Relaxed structures: Cs4PtO4

Biaxial strain was applied to Cs4PtO4 in the (001) plane. Positive strain is tensile. Indices refer to the conventional cell of the ordered crystal (C2/m). The atoms and the rest of the lattice relaxed, so that the only stress is the imposed one.

Cs4PtO4 (C2/m), relaxed in PBEsol (VASP):
{"group": "C2/m", "cell": {"a": 10.175, "b": 6.623, "c": 6.605, "beta": 107.88}, "sites": [["Cs", "4i", 0.1208, 0.5, 0.8494], ["Cs", "4i", 0.1888, 0, 0.5859], ["O", "8j", 0.1071, 0.2069, 0.187], ["Pt", "2a", 0, 0, 0]]}

Cs4PtO4 (C2/m), -3% biaxial strain in the (001) plane, relaxed in r2SCAN (VASP):
{"group": "C2/m", "cell": {"a": 9.98, "b": 6.512, "c": 6.763, "beta": 106.31}, "sites": [["Cs", "4i", 0.1266, 0.5, 0.8524], ["Cs", "4i", 0.1887, 0, 0.5878], ["O", "8j", 0.1001, 0.2091, 0.1895], ["Pt", "2a", 0, 0, 0]]}

Cs4PtO4 (C2/m), -3% biaxial strain in the (001) plane, relaxed in PBEsol (VASP):
{"group": "C2/m", "cell": {"a": 9.873, "b": 6.424, "c": 6.688, "beta": 106.53}, "sites": [["Cs", "4i", 0.1255, 0.5, 0.8521], ["Cs", "4i", 0.1885, 0, 0.5879], ["O", "8j", 0.1032, 0.2112, 0.1894], ["Pt", "2a", 0, 0, 0]]}

Cs4PtO4 (C2/m), -1.5% biaxial strain in the (001) plane, relaxed in r2SCAN (VASP):
{"group": "C2/m", "cell": {"a": 10.134, "b": 6.613, "c": 6.72, "beta": 107.02}, "sites": [["Cs", "4i", 0.1237, 0.5, 0.8502], ["Cs", "4i", 0.1888, 0, 0.587], ["O", "8j", 0.1024, 0.207, 0.1884], ["Pt", "2a", 0, 0, 0]]}

Cs4PtO4 (C2/m), -1.5% biaxial strain in the (001) plane, relaxed in PBEsol (VASP):
{"group": "C2/m", "cell": {"a": 10.025, "b": 6.523, "c": 6.645, "beta": 107.24}, "sites": [["Cs", "4i", 0.123, 0.5, 0.8506], ["Cs", "4i", 0.1886, 0, 0.5868], ["O", "8j", 0.1052, 0.2091, 0.1884], ["Pt", "2a", 0, 0, 0]]}

Cs4PtO4 (C2/m), +1.5% biaxial strain in the (001) plane, relaxed in r2SCAN (VASP):
{"group": "C2/m", "cell": {"a": 10.442, "b": 6.814, "c": 6.635, "beta": 108.17}, "sites": [["Cs", "4i", 0.119, 0.5, 0.8468], ["Cs", "4i", 0.1892, 0, 0.5856], ["O", "8j", 0.1065, 0.2026, 0.1853], ["Pt", "2a", 0, 0, 0]]}

Cs4PtO4 (C2/m), +1.5% biaxial strain in the (001) plane, relaxed in PBEsol (VASP):
{"group": "C2/m", "cell": {"a": 10.33, "b": 6.722, "c": 6.564, "beta": 108.42}, "sites": [["Cs", "4i", 0.119, 0.5, 0.8485], ["Cs", "4i", 0.1889, 0, 0.5851], ["O", "8j", 0.1089, 0.2047, 0.1854], ["Pt", "2a", 0, 0, 0]]}

Cs4PtO4 (C2/m), +3% biaxial strain in the (001) plane, relaxed in r2SCAN (VASP):
{"group": "C2/m", "cell": {"a": 10.597, "b": 6.915, "c": 6.585, "beta": 108.53}, "sites": [["Cs", "4i", 0.1173, 0.5, 0.8453], ["Cs", "4i", 0.1894, 0, 0.585], ["O", "8j", 0.1082, 0.2003, 0.1832], ["Pt", "2a", 0, 0, 0]]}

Cs4PtO4 (C2/m), +3% biaxial strain in the (001) plane, relaxed in PBEsol (VASP):
{"group": "C2/m", "cell": {"a": 10.483, "b": 6.821, "c": 6.535, "beta": 109.0}, "sites": [["Cs", "4i", 0.1174, 0.5, 0.8481], ["Cs", "4i", 0.1894, 0, 0.5838], ["O", "8j", 0.1108, 0.2024, 0.1831], ["Pt", "2a", 0, 0, 0]]}

Cs4PtO4 (C2/m), +3% biaxial strain in the (001) plane, other dimensions held, relaxed in r2SCAN (VASP):
{"group": "C2/m", "cell": {"a": 10.597, "b": 6.915, "c": 6.696, "beta": 108.14}, "sites": [["Cs", "4i", 0.1204, 0.5, 0.8538], ["Cs", "4i", 0.1899, 0, 0.5799], ["O", "8j", 0.1051, 0.2001, 0.1837], ["Pt", "2a", 0, 0, 0]]}

Cs4PtO4 (C2/m), +3% biaxial strain in the (001) plane, other dimensions held, relaxed in PBEsol (VASP):
{"group": "C2/m", "cell": {"a": 10.483, "b": 6.821, "c": 6.622, "beta": 108.38}, "sites": [["Cs", "4i", 0.1202, 0.5, 0.8555], ["Cs", "4i", 0.1901, 0, 0.5793], ["O", "8j", 0.1075, 0.2022, 0.1838], ["Pt", "2a", 0, 0, 0]]}
